Relaxed structures from a DFT study of La on C's site in SiC (P63mc)

They can include metastable forms and reference structures, such as a clean host or a free molecule. Learned potentials proposed many of the starting structures, and made any amorphous part.

A periodic cell (C91LaSi92, charge +1, atomic moments summing to 0.9 μB), relaxed in r2SCAN:
184
Lattice="1.5389 7.9964 10.0772 10.7724 7.9964 0 -9.2335 10.6619 0" pbc="T T T"
Si 3.081 5.341 0.003
Si 6.15 5.331 -0.001
Si -4.619 7.993 0
Si -1.547 7.987 0.011
Si 1.543 7.99 0.01
Si 4.612 8 0
Si -3.081 10.657 0.01
Si -0.002 10.656 0.007
Si 3.075 10.661 0.003
Si -4.61 13.329 0.001
Si 0.045 1.798 1.583
C 9.197 10.668 1.846
C 1.527 18.619 1.848
C 1.6 2.7 1.866
C 0.004 5.328 1.878
C 3.084 5.335 1.888
C -4.623 7.993 1.886
C -1.545 7.988 1.893
C 1.541 7.992 1.893
C 4.616 8.001 1.887
C 7.681 7.985 1.87
C -6.159 10.664 1.883
C -3.082 10.657 1.893
C -0.005 10.656 1.889
C 3.073 10.66 1.887
C 6.141 10.667 1.871
C -4.612 13.326 1.888
C -1.539 13.321 1.884
C 1.538 13.319 1.881
C 4.611 13.326 1.877
C 7.687 13.323 1.877
C -3.077 15.99 1.888
C -0.001 15.976 1.879
C 3.072 15.991 1.883
Si -1.54 4.461 2.493
Si 1.549 4.465 2.525
Si -3.086 7.106 2.523
Si -0.001 7.108 2.519
Si 3.082 7.112 2.522
Si 6.142 7.099 2.513
Si -4.618 9.768 2.52
Si -1.543 9.767 2.52
Si 1.535 9.77 2.518
Si 4.607 9.775 2.523
Si 7.649 9.758 2.481
Si -6.132 12.434 2.527
Si -3.074 12.434 2.519
Si -0.001 12.433 2.515
Si 3.075 12.435 2.514
Si 6.141 12.445 2.509
Si -4.614 15.102 2.52
Si -1.546 15.091 2.516
Si 1.539 15.088 2.508
Si 4.615 15.097 2.513
Si -0.032 17.737 2.482
Si 3.089 17.759 2.495
La 1.016 20.18 4.117
C 1.572 4.489 4.413
C -0.002 7.104 4.409
C 3.088 7.123 4.412
C 7.65 9.736 4.387
C -4.625 9.772 4.411
C -1.545 9.765 4.409
C 1.531 9.77 4.409
C 4.607 9.781 4.413
C -6.1 12.438 4.415
C -3.063 12.43 4.411
C -0.001 12.43 4.408
C 3.071 12.432 4.408
C 6.116 12.459 4.385
C 9.258 12.473 4.371
C -4.608 15.104 4.412
C -1.548 15.082 4.41
C 1.539 15.074 4.397
C 4.622 15.093 4.406
C 7.68 15.111 4.411
C -0.04 17.735 4.401
C -3.088 17.76 4.406
C 3.114 17.765 4.386
Si 0.014 5.332 5.035
Si -1.548 7.989 5.027
Si 1.538 7.995 5.027
Si 4.615 8.01 5.033
Si -3.081 10.655 5.031
Si -0.008 10.654 5.026
Si 3.068 10.658 5.029
Si -4.583 13.33 5.042
Si -1.536 13.31 5.033
Si 1.535 13.305 5.03
Si 4.602 13.324 5.029
Si 3.092 15.935 5.045
Si -6.13 16.015 5.039
Si -3.078 15.983 5.039
Si 6.15 15.995 5.037
Si 4.631 18.671 5.046
Si 6.128 10.702 5.069
Si 7.653 13.334 5.056
Si -0.012 15.923 5.055
Si -1.586 18.632 5.062
Si 3.232 21.412 5.14
Si 8.51 11.099 5.368
Si 1.561 17.858 5.354
C 1.537 7.989 6.915
C -3.088 10.656 6.916
C -0.009 10.66 6.914
C 3.067 10.661 6.917
C -4.604 13.328 6.93
C -1.54 13.322 6.919
C 1.537 13.328 6.917
C 4.616 13.325 6.919
C 10.765 13.318 6.918
C -6.144 15.994 6.925
C -3.078 15.99 6.925
C -0.02 15.97 6.949
C 3.093 15.975 6.942
C 6.145 16 6.923
C 9.227 15.99 6.911
C -4.613 18.652 6.917
C -1.546 18.653 6.935
C 4.609 18.659 6.927
C 6.113 10.644 6.959
C 7.682 13.37 6.955
C 1.538 18.662 6.994
C 0.025 21.302 6.994
C 3.125 21.347 7.005
Si -0.01 8.878 7.521
Si 3.082 8.88 7.527
Si -1.554 11.548 7.532
Si 1.531 11.552 7.527
Si 4.605 11.553 7.549
Si -7.693 16.867 7.533
Si 7.689 16.878 7.546
Si 7.652 11.573 7.561
Si -3.072 14.213 7.557
Si -0.007 14.195 7.564
Si 3.083 14.199 7.561
Si 6.146 14.233 7.566
Si 9.227 14.222 7.556
Si 1.537 16.824 7.607
Si -4.614 16.882 7.554
Si -1.549 16.869 7.572
Si 4.619 16.881 7.565
Si -3.096 19.546 7.571
Si -0.016 19.537 7.586
Si 6.155 19.548 7.554
Si 3.094 19.56 7.576
Si 1.558 22.211 7.57
Si 4.65 22.227 7.588
C 3.096 8.876 9.42
C -1.565 11.559 9.422
C 1.537 11.567 9.419
C 4.639 11.571 9.434
C -3.078 14.217 9.449
C 9.234 14.209 9.45
C 7.688 16.881 9.442
C 10.75 16.867 9.412
C 6.147 19.547 9.447
C 3.078 24.849 9.424
C -0.003 14.209 9.454
C 3.079 14.213 9.453
C 6.151 14.224 9.458
C -4.615 16.881 9.45
C -1.541 16.878 9.46
C 1.536 16.864 9.48
C 4.612 16.883 9.456
C -3.075 19.545 9.46
C -0.004 19.54 9.465
C 3.076 19.542 9.46
C -1.547 22.219 9.463
C 1.539 22.207 9.457
C 4.631 22.217 9.47
Si 1.533 7.964 9.983
Si -0.032 10.67 9.984
Si 3.115 10.685 9.988
Si -1.546 13.329 10.069
Si 1.541 13.334 10.067
Si 9.219 15.982 10.052
Si -4.608 18.654 10.068
Si 7.68 18.657 10.059
Si -0.006 21.325 10.075
Si 3.082 21.322 10.075
Si 6.158 21.323 10.076
Si 1.534 23.978 10.065
Si 4.623 23.985 10.073

A periodic cell (C91LaSi92, charge +3), relaxed in r2SCAN:
184
Lattice="1.5389 7.9964 10.0772 10.7724 7.9964 0 -9.2335 10.6619 0" pbc="T T T"
Si -1.534 2.664 0.002
Si -3.09 5.326 0.006
Si -0.007 5.328 0.004
Si 6.15 5.348 0.017
Si -4.629 7.985 0.002
Si -1.554 7.977 0.024
Si 1.544 7.983 0.022
Si 4.615 8.004 0.005
Si 7.692 7.998 0.012
Si -3.094 10.647 0.018
Si -0.001 10.648 0.011
Si 6.151 10.656 0.004
Si -4.62 13.33 0.007
Si -1.542 13.331 0.006
C 1.653 2.733 1.801
C 0 5.341 1.894
C 3.104 5.358 1.878
C -4.622 7.995 1.887
C -1.543 7.995 1.901
C 1.541 7.997 1.901
C 4.622 8.004 1.892
C 7.701 7.999 1.919
C -6.151 10.656 1.889
C -3.077 10.658 1.895
C -0.002 10.658 1.889
C 3.071 10.661 1.882
C 6.161 10.664 1.897
C 9.267 10.671 1.949
C -4.586 13.334 1.883
C -1.528 13.326 1.884
C 1.536 13.317 1.876
C 4.608 13.319 1.876
C 7.688 13.333 1.895
C -3.07 16 1.899
C 0.007 15.99 1.891
C 3.078 15.978 1.88
C 1.564 18.682 1.944
Si 10.934 9.867 2.319
Si -1.542 4.473 2.521
Si 1.569 4.497 2.477
Si -3.084 7.121 2.518
Si -0.001 7.119 2.528
Si 3.085 7.125 2.522
Si 6.149 7.108 2.523
Si -4.611 9.768 2.522
Si -1.539 9.772 2.526
Si 1.536 9.774 2.524
Si 4.607 9.776 2.514
Si 7.69 9.778 2.524
Si -6.1 12.437 2.479
Si -3.061 12.434 2.517
Si 0.003 12.431 2.519
Si 3.072 12.432 2.513
Si 6.149 12.443 2.508
Si -4.608 15.11 2.516
Si -1.54 15.095 2.518
Si 1.543 15.086 2.506
Si 4.623 15.089 2.504
Si 3.1 17.746 2.513
Si 0.003 17.759 2.521
C 1.559 4.527 4.37
C -0.006 7.123 4.42
C 3.076 7.13 4.415
C -4.62 9.779 4.414
C -1.543 9.779 4.418
C 1.519 9.774 4.416
C 4.567 9.767 4.41
C 7.609 9.763 4.446
C -6.083 12.42 4.371
C -3.064 12.422 4.408
C 0 12.428 4.415
C 3.074 12.427 4.411
C 6.148 12.44 4.412
C 9.199 12.557 4.41
C -4.623 15.1 4.411
C -1.571 15.058 4.412
C 1.543 15.07 4.41
C 4.66 15.053 4.401
C 7.677 15.173 4.41
C -0.051 17.686 4.444
C 3.156 17.676 4.403
C -3.106 17.753 4.417
Si -7.471 13.465 4.919
Si 0.003 5.368 5.047
Si -1.537 8.019 5.047
Si 1.531 8.007 5.043
Si 4.595 8.001 5.048
Si -3.078 10.655 5.043
Si -0.011 10.657 5.045
Si 3.041 10.657 5.043
Si -4.571 13.324 5.032
Si -1.542 13.29 5.046
Si 1.534 13.292 5.047
Si 4.607 13.303 5.044
Si 7.627 13.458 5.042
Si 3.149 15.863 5.039
Si -6.132 16.035 5.035
Si -3.091 15.971 5.045
Si 6.146 16.018 5.045
Si 4.636 18.652 5.044
La 0.898 20.05 4.97
Si 6.042 10.663 5.056
Si -0.052 15.874 5.062
Si -1.622 18.604 5.088
Si 8.45 11.186 5.328
Si 1.597 17.705 5.333
C 3.007 21.284 6.815
C 1.528 7.993 6.932
C -3.09 10.654 6.932
C -0.012 10.655 6.935
C 3.06 10.657 6.932
C 6.115 10.652 6.945
C -4.631 13.314 6.915
C -1.554 13.304 6.934
C 1.528 13.311 6.934
C 4.608 13.321 6.926
C 10.756 13.332 6.926
C 7.668 13.355 6.941
C -6.172 15.987 6.919
C -3.094 15.976 6.928
C 3.082 15.955 6.941
C 6.143 15.999 6.929
C 9.226 15.996 6.935
C -4.632 18.65 6.931
C 4.605 18.646 6.92
C -0.03 15.945 6.954
C -1.574 18.633 6.953
C 1.506 18.572 6.988
C -0.083 21.335 6.985
Si 3.078 19.514 7.547
Si 1.513 22.232 7.546
Si 4.604 22.203 7.522
Si -0.007 8.884 7.565
Si 3.064 8.879 7.558
Si -1.55 11.534 7.568
Si 1.522 11.54 7.562
Si 4.59 11.555 7.557
Si 7.606 11.589 7.635
Si -3.089 14.199 7.563
Si -0.019 14.173 7.58
Si 3.069 14.181 7.576
Si 6.128 14.235 7.572
Si 9.22 14.232 7.571
Si -1.563 16.843 7.584
Si 1.52 16.777 7.643
Si -7.702 16.885 7.561
Si -4.628 16.87 7.561
Si 4.612 16.869 7.572
Si 7.687 16.88 7.567
Si -3.114 19.54 7.583
Si -0.072 19.502 7.629
Si 6.15 19.538 7.559
C 4.638 11.569 9.43
C 3.063 19.541 9.433
C 6.151 19.538 9.449
C 1.534 22.206 9.434
C 4.596 22.198 9.42
C 3.079 8.888 9.455
C -1.54 11.543 9.471
C 1.539 11.547 9.459
C -3.089 14.207 9.452
C -0.01 14.202 9.467
C 3.074 14.208 9.464
C 6.155 14.228 9.457
C 9.232 14.219 9.464
C -4.624 16.873 9.45
C -1.547 16.87 9.466
C 1.531 16.852 9.498
C 4.608 16.879 9.458
C 7.695 16.879 9.462
C 10.772 16.881 9.472
C -3.083 19.545 9.466
C -0.009 19.539 9.477
C -1.551 22.227 9.489
C 3.075 24.881 9.461
Si 3.113 10.684 10.014
Si 1.541 8.003 10.074
Si 4.625 13.338 10.073
Si -4.623 18.648 10.076
Si 4.612 18.654 10.073
Si 3.069 21.315 10.066
Si 6.144 21.313 10.063
Si 1.536 23.99 10.075
Si 4.611 23.977 10.065

A periodic cell (C91LaSi92, atomic moments summing to 0.5 μB), relaxed in r2SCAN:
184
Lattice="1.5389 7.9964 10.0772 10.7724 7.9964 0 -9.2335 10.6619 0" pbc="T T T"
Si 3.076 5.33 0.001
Si 6.149 5.332 0.002
Si -4.62 7.992 0
Si -1.547 7.986 0.008
Si 1.54 7.99 0.008
Si -3.082 10.658 0.011
Si -0.001 10.654 0.005
Si 3.077 10.662 0.003
Si -4.624 13.329 0.002
Si -1.545 13.331 0
Si 4.62 13.328 -0.001
Si 0.034 1.796 1.552
C 1.607 2.705 1.882
C 0.002 5.323 1.881
C 3.083 5.336 1.889
C -4.626 7.995 1.886
C -1.546 7.987 1.892
C 1.538 7.99 1.892
C 4.615 8 1.885
C 7.679 7.987 1.87
C -6.163 10.666 1.882
C -3.085 10.657 1.895
C -0.006 10.655 1.889
C 3.071 10.659 1.888
C 6.138 10.667 1.874
C 9.18 10.674 1.872
C -4.612 13.326 1.89
C -1.54 13.32 1.885
C 1.537 13.319 1.879
C 4.611 13.325 1.88
C 7.686 13.324 1.88
C -3.079 15.99 1.89
C -0.004 15.973 1.88
C 3.072 15.992 1.884
C 1.521 18.606 1.875
Si -1.545 4.454 2.499
Si 1.551 4.457 2.529
Si -3.09 7.106 2.517
Si -0.003 7.103 2.518
Si 3.081 7.11 2.519
Si 6.145 7.1 2.512
Si -4.625 9.771 2.52
Si -1.546 9.765 2.519
Si 1.533 9.768 2.517
Si 4.606 9.774 2.518
Si 7.649 9.763 2.486
Si -6.139 12.44 2.53
Si -3.076 12.435 2.52
Si -0.002 12.432 2.514
Si 3.074 12.436 2.514
Si 6.143 12.443 2.509
Si -4.617 15.102 2.521
Si -1.545 15.091 2.518
Si 1.539 15.09 2.507
Si 4.612 15.099 2.514
Si -0.032 17.735 2.489
Si 3.082 17.761 2.502
La 1.027 20.149 4.085
C 1.567 4.494 4.419
C -0.004 7.106 4.408
C 3.087 7.123 4.409
C 7.643 9.739 4.401
C -4.626 9.774 4.413
C -1.546 9.766 4.408
C 1.53 9.77 4.407
C 4.603 9.777 4.409
C -6.099 12.437 4.421
C -3.063 12.43 4.412
C -0.001 12.428 4.406
C 3.073 12.431 4.406
C 6.123 12.454 4.392
C 9.249 12.484 4.384
C -4.61 15.104 4.415
C -1.546 15.082 4.412
C 1.539 15.07 4.391
C 4.619 15.092 4.407
C 7.674 15.116 4.407
C -0.055 17.735 4.405
C -3.088 17.759 4.404
C 3.119 17.765 4.391
Si 0.015 5.337 5.043
Si -1.551 7.989 5.024
Si 1.537 7.995 5.028
Si 4.616 8.004 5.028
Si -3.082 10.656 5.033
Si -0.009 10.655 5.027
Si 3.066 10.658 5.029
Si -4.587 13.329 5.044
Si -1.535 13.311 5.035
Si 1.536 13.309 5.025
Si 4.601 13.325 5.032
Si -6.134 16.015 5.042
Si -3.076 15.982 5.039
Si 6.142 15.998 5.037
Si 4.627 18.671 5.049
Si 6.116 10.692 5.065
Si 7.653 13.35 5.052
Si -0.001 15.933 5.064
Si 3.081 15.945 5.051
Si -1.585 18.63 5.067
Si 3.22 21.408 5.138
Si 8.53 11.087 5.361
Si 1.553 17.846 5.362
C 1.537 7.991 6.911
C -3.087 10.656 6.918
C -0.009 10.659 6.91
C 3.068 10.661 6.911
C -4.605 13.328 6.932
C -1.539 13.318 6.92
C 1.536 13.332 6.907
C 4.614 13.322 6.92
C 10.766 13.321 6.924
C 7.68 13.362 6.95
C -6.145 15.998 6.928
C -3.078 15.988 6.926
C 3.097 15.97 6.949
C 6.145 15.999 6.923
C 9.222 15.987 6.902
C -4.608 18.65 6.906
C -1.544 18.652 6.939
C 4.607 18.66 6.931
C 6.118 10.646 6.953
C -0.027 15.965 6.957
C 1.535 18.673 6.999
C 0.016 21.31 6.996
C 3.125 21.351 7.005
Si -0.015 8.875 7.52
Si 3.087 8.877 7.525
Si -1.55 11.544 7.544
Si 1.532 11.558 7.524
Si -7.693 16.876 7.547
Si 7.688 16.878 7.546
Si 4.601 11.55 7.557
Si 7.649 11.574 7.576
Si -3.07 14.211 7.559
Si -0.007 14.194 7.566
Si 3.081 14.199 7.563
Si 6.141 14.23 7.566
Si 9.227 14.222 7.557
Si 1.536 16.827 7.591
Si -4.613 16.884 7.554
Si -1.549 16.866 7.574
Si 4.616 16.88 7.567
Si -3.094 19.544 7.57
Si -0.015 19.539 7.588
Si 6.154 19.547 7.556
Si 3.089 19.564 7.577
Si 1.558 22.214 7.573
Si 4.649 22.23 7.589
C 3.117 8.867 9.395
C -1.547 11.549 9.429
C 1.539 11.589 9.395
C 4.625 11.563 9.435
C 9.229 14.208 9.45
C 7.684 16.881 9.442
C 10.73 16.857 9.39
C 6.15 19.548 9.449
C 3.077 24.871 9.433
C -3.074 14.214 9.451
C -0.002 14.209 9.457
C 3.079 14.214 9.455
C 6.149 14.222 9.458
C -4.613 16.881 9.45
C -1.543 16.88 9.462
C 1.535 16.864 9.477
C 4.611 16.884 9.457
C -3.073 19.546 9.459
C -0.005 19.542 9.468
C 3.077 19.543 9.463
C -1.551 22.218 9.469
C 1.538 22.212 9.46
C 4.632 22.222 9.472
Si 1.534 8.022 10.01
Si 0.016 10.645 10.009
Si 3.075 10.661 10.013
Si 9.219 15.985 10.047
Si -1.541 13.318 10.068
Si 1.541 13.329 10.063
Si 6.149 15.996 10.075
Si -4.611 18.657 10.062
Si 7.692 18.659 10.059
Si 3.083 21.325 10.074
Si 1.541 23.989 10.066
Si 4.616 23.996 10.073

A periodic cell (C91LaSi92, charge +2, atomic moments summing to 0.5 μB), relaxed in r2SCAN:
184
Lattice="1.5389 7.9964 10.0772 10.7724 7.9964 0 -9.2335 10.6619 0" pbc="T T T"
Si 3.085 5.34 0.002
Si 6.154 5.338 0.008
Si -4.618 7.994 0
Si -1.546 7.988 0.012
Si 1.546 7.99 0.013
Si 4.615 8 -0.001
Si -3.079 10.656 0.011
Si 0.002 10.657 0.009
Si 3.077 10.66 0.004
Si -4.612 13.325 0.009
Si -1.535 13.325 0.007
Si 1.547 13.325 0.001
Si 4.622 13.325 0.003
Si 0.047 1.803 1.579
C 1.603 2.701 1.864
C 0.004 5.327 1.886
C 3.085 5.335 1.887
C -4.622 7.995 1.886
C -1.542 7.99 1.894
C 1.542 7.991 1.895
C 4.617 7.998 1.886
C 7.683 7.988 1.88
C -6.157 10.664 1.885
C -3.08 10.658 1.893
C -0.003 10.657 1.891
C 3.073 10.66 1.889
C 6.142 10.667 1.876
C 9.2 10.671 1.855
C -4.611 13.326 1.892
C -1.536 13.32 1.889
C 1.54 13.319 1.885
C 4.615 13.324 1.886
C 7.688 13.325 1.882
C -3.076 15.991 1.893
C 0.001 15.975 1.881
C 3.074 15.99 1.886
C 1.53 18.623 1.857
Si -1.543 4.463 2.493
Si 1.551 4.464 2.524
Si -3.084 7.112 2.514
Si 0 7.109 2.521
Si 3.083 7.11 2.521
Si 6.142 7.1 2.517
Si -4.616 9.77 2.52
Si -1.541 9.769 2.521
Si 1.535 9.77 2.519
Si 4.604 9.772 2.514
Si 7.652 9.763 2.48
Si -6.132 12.434 2.527
Si -3.072 12.434 2.522
Si 0.002 12.433 2.519
Si 3.077 12.434 2.517
Si 6.146 12.443 2.509
Si -4.614 15.103 2.522
Si -1.544 15.09 2.518
Si 1.542 15.088 2.51
Si 4.619 15.097 2.512
Si -0.03 17.735 2.483
Si 3.094 17.756 2.497
La 1.033 20.141 4.099
C 1.564 4.488 4.413
C -0.001 7.107 4.412
C 3.086 7.12 4.412
C -4.623 9.776 4.412
C -1.542 9.77 4.411
C 1.53 9.77 4.411
C 4.596 9.771 4.408
C 7.65 9.754 4.405
C -6.106 12.436 4.415
C -3.063 12.43 4.413
C 0.002 12.431 4.411
C 3.077 12.432 4.411
C 6.14 12.447 4.401
C 9.239 12.482 4.387
C -4.612 15.103 4.415
C -1.551 15.082 4.411
C 1.542 15.077 4.402
C 4.631 15.088 4.406
C 7.682 15.129 4.406
C -0.039 17.733 4.408
C -3.087 17.761 4.41
C 3.115 17.756 4.391
Si 0.017 5.341 5.044
Si -1.54 7.999 5.031
Si 1.54 7.996 5.03
Si 4.611 8 5.036
Si -3.079 10.657 5.034
Si -0.006 10.657 5.03
Si 3.061 10.659 5.031
Si -4.584 13.328 5.045
Si -1.536 13.309 5.037
Si 1.538 13.306 5.033
Si 4.607 13.322 5.035
Si 7.65 13.384 5.041
Si 3.102 15.927 5.044
Si -6.132 16.014 5.041
Si -3.08 15.981 5.042
Si 6.148 16.005 5.039
Si 6.088 10.679 5.052
Si -0.017 15.916 5.058
Si -1.585 18.628 5.071
Si 4.633 18.67 5.05
Si 3.233 21.414 5.143
Si 8.548 11.087 5.354
Si 1.563 17.847 5.36
C 1.539 7.991 6.918
C -3.085 10.657 6.92
C -0.006 10.66 6.918
C 3.075 10.662 6.919
C 6.137 10.652 6.941
C -4.606 13.327 6.932
C -1.538 13.322 6.922
C 1.54 13.328 6.92
C 4.619 13.326 6.921
C 7.688 13.348 6.939
C 10.768 13.32 6.923
C -6.144 15.995 6.927
C -3.077 15.989 6.928
C 3.093 15.976 6.942
C 6.151 15.997 6.924
C 9.227 15.989 6.914
C -4.611 18.655 6.919
C -1.545 18.651 6.939
C 4.611 18.658 6.929
C -0.017 15.971 6.95
C 1.537 18.671 6.986
C 0.013 21.313 6.982
C 3.122 21.347 7.006
Si -0.008 8.879 7.525
Si 3.082 8.88 7.53
Si -1.552 11.549 7.536
Si 1.534 11.553 7.53
Si 4.611 11.556 7.546
Si -7.688 16.871 7.539
Si 7.648 11.577 7.609
Si -3.072 14.212 7.56
Si -0.005 14.194 7.567
Si 3.083 14.2 7.565
Si 6.146 14.23 7.565
Si 9.234 14.222 7.558
Si 1.538 16.822 7.614
Si -4.613 16.882 7.557
Si -1.549 16.865 7.575
Si 4.622 16.881 7.568
Si 7.692 16.881 7.55
Si -3.091 19.542 7.571
Si -0.02 19.533 7.586
Si 6.157 19.548 7.558
Si 3.098 19.56 7.58
Si 1.563 22.219 7.575
Si 4.652 22.227 7.593
C 3.097 8.877 9.422
C -1.562 11.56 9.427
C 1.541 11.567 9.422
C 4.647 11.569 9.429
C 7.691 16.882 9.446
C 10.752 16.869 9.417
C 6.149 19.547 9.45
C 3.079 24.851 9.43
C -3.076 14.217 9.452
C 0 14.209 9.458
C 3.082 14.212 9.456
C 6.157 14.222 9.455
C 9.234 14.211 9.451
C -4.614 16.882 9.452
C -1.54 16.879 9.461
C 1.539 16.866 9.483
C 4.615 16.882 9.458
C -3.074 19.547 9.458
C -0.002 19.542 9.463
C 3.078 19.542 9.463
C -1.541 22.218 9.479
C 1.541 22.207 9.459
C 4.634 22.216 9.474
Si 1.535 7.967 9.986
Si -0.029 10.672 9.985
Si 3.12 10.686 9.987
Si -1.545 13.331 10.069
Si 1.542 13.334 10.071
Si 9.221 15.986 10.056
Si -4.608 18.653 10.069
Si 7.682 18.659 10.06
Si 1.537 23.979 10.068
Si 4.625 23.985 10.076

A periodic cell (C91LaSi92, charge +5), relaxed in r2SCAN:
184
Lattice="1.5389 7.9964 10.0772 10.7724 7.9964 0 -9.2335 10.6619 0" pbc="T T T"
Si 6.15 5.346 0.005
Si -4.619 7.996 0
Si -1.55 7.988 0.01
Si 1.545 7.99 0.009
Si -3.086 10.655 0.002
Si -0.003 10.659 0.007
Si 3.079 10.657 0.002
Si -4.622 13.323 0.003
Si -1.54 13.325 0.002
Si 1.538 13.325 0.004
Si 4.627 13.319 0.006
Si 3.082 15.997 0.003
C 1.564 2.682 1.868
C -0.003 5.331 1.895
C 3.08 5.335 1.885
C -4.621 7.999 1.884
C -1.541 7.996 1.889
C 1.536 7.996 1.889
C 4.616 7.998 1.883
C 7.692 7.996 1.894
C -6.16 10.662 1.895
C -3.08 10.66 1.883
C -0.004 10.662 1.882
C 3.069 10.663 1.881
C 6.146 10.663 1.882
C 9.201 10.68 1.866
C -4.615 13.329 1.887
C -1.538 13.323 1.877
C 1.536 13.324 1.882
C 4.614 13.324 1.887
C 7.687 13.331 1.885
C -3.08 15.995 1.889
C -0.004 15.984 1.882
C 3.076 15.988 1.888
C 1.535 18.624 1.867
Si 10.767 9.774 2.099
Si -1.55 4.465 2.489
Si 1.543 4.465 2.49
Si -3.082 7.118 2.505
Si -0.002 7.118 2.515
Si 3.077 7.119 2.504
Si 6.144 7.107 2.514
Si -4.612 9.77 2.513
Si -1.539 9.773 2.514
Si 1.532 9.775 2.514
Si 4.601 9.773 2.501
Si 7.668 9.771 2.488
Si -6.138 12.435 2.492
Si -3.07 12.432 2.503
Si 0 12.434 2.514
Si 3.075 12.435 2.513
Si 6.149 12.439 2.503
Si -4.616 15.108 2.504
Si -1.549 15.093 2.502
Si 1.537 15.094 2.503
Si 4.623 15.096 2.504
Si -0.018 17.751 2.489
Si 3.089 17.753 2.494
C 1.535 4.488 4.397
C -0.002 7.116 4.41
C 3.078 7.146 4.4
C -4.618 9.777 4.407
C -1.539 9.774 4.406
C 1.524 9.778 4.406
C 4.577 9.767 4.397
C 7.658 9.753 4.399
C -6.126 12.419 4.399
C -3.049 12.418 4.397
C 0.003 12.436 4.406
C 3.075 12.437 4.408
C 6.154 12.436 4.409
C 9.232 12.482 4.397
C -4.619 15.106 4.409
C -1.572 15.073 4.399
C 1.535 15.095 4.408
C 4.644 15.08 4.401
C 7.689 15.143 4.401
C -0.042 17.744 4.398
C 3.108 17.749 4.401
C -3.087 17.769 4.411
La 1.547 20.425 4.937
Si -1.536 8.013 5.037
Si 1.53 8.016 5.035
Si 4.614 8.008 5.039
Si -3.069 10.648 5.037
Si -0.007 10.662 5.033
Si 3.047 10.665 5.035
Si 6.044 10.664 5.04
Si -4.51 13.327 5.042
Si -1.526 13.304 5.038
Si 1.536 13.304 5.041
Si 4.604 13.314 5.042
Si 7.635 13.422 5.042
Si -0.055 15.89 5.042
Si 3.124 15.893 5.043
Si -3.078 15.996 5.045
Si 6.153 16.006 5.042
Si -6.104 16.087 5.039
Si -0.004 5.378 5.057
Si -1.576 18.637 5.062
Si 4.648 18.639 5.061
Si 8.517 11.077 5.279
Si -6.98 13.747 5.28
Si 1.532 17.817 5.287
C 1.536 7.999 6.921
C -3.08 10.658 6.92
C -0.007 10.662 6.922
C 3.069 10.662 6.922
C 6.137 10.657 6.926
C -4.601 13.322 6.928
C -1.54 13.323 6.921
C 1.537 13.323 6.925
C 4.614 13.326 6.924
C 7.686 13.344 6.93
C 10.768 13.341 6.926
C -6.151 16.007 6.927
C -3.08 15.991 6.926
C -0.013 15.975 6.93
C 3.085 15.978 6.93
C 6.153 15.995 6.923
C 9.229 15.996 6.921
C 1.536 18.644 6.929
C -4.62 18.662 6.922
C -1.553 18.65 6.929
C 4.625 18.652 6.928
C -0.013 21.33 6.927
C 3.085 21.329 6.927
Si -0.007 8.889 7.543
Si 3.073 8.888 7.544
Si -1.546 11.547 7.546
Si 1.529 11.548 7.545
Si 4.595 11.557 7.554
Si 7.623 11.592 7.617
Si -3.059 14.218 7.567
Si -0.004 14.189 7.567
Si 3.074 14.192 7.568
Si 6.136 14.23 7.566
Si 9.226 14.239 7.567
Si 1.536 16.798 7.62
Si -7.693 16.898 7.554
Si -4.604 16.896 7.567
Si -1.551 16.867 7.572
Si 4.626 16.869 7.572
Si 7.693 16.882 7.558
Si -3.098 19.543 7.57
Si -0.05 19.519 7.585
Si 3.123 19.519 7.586
Si 6.173 19.538 7.568
Si 4.685 22.249 7.617
Si 1.537 22.267 7.582
C 3.077 8.884 9.443
C -1.558 11.558 9.44
C 1.535 11.552 9.445
C 4.627 11.559 9.443
C 10.767 16.88 9.443
C -0.001 19.547 9.446
C 3.071 19.548 9.447
C 1.538 22.207 9.445
C 3.076 24.862 9.442
C -3.081 14.218 9.452
C -0.003 14.213 9.455
C 3.075 14.213 9.456
C 6.153 14.219 9.452
C 9.231 14.217 9.453
C -4.619 16.884 9.454
C -1.541 16.88 9.453
C 1.536 16.875 9.473
C 4.613 16.881 9.453
C 7.692 16.882 9.45
C -3.08 19.548 9.455
C 6.149 19.546 9.45
C -1.543 22.217 9.471
C 4.62 22.213 9.471
Si 1.535 7.979 10.009
Si -0.024 10.674 10.007
Si 3.09 10.673 10.011
Si -1.546 13.331 10.071
Si 1.536 13.33 10.071
Si 4.618 13.335 10.072
Si 6.155 15.995 10.074
Si 9.225 15.995 10.068
Si -4.618 18.658 10.072
Si 7.686 18.656 10.068
Si 1.531 23.99 10.072
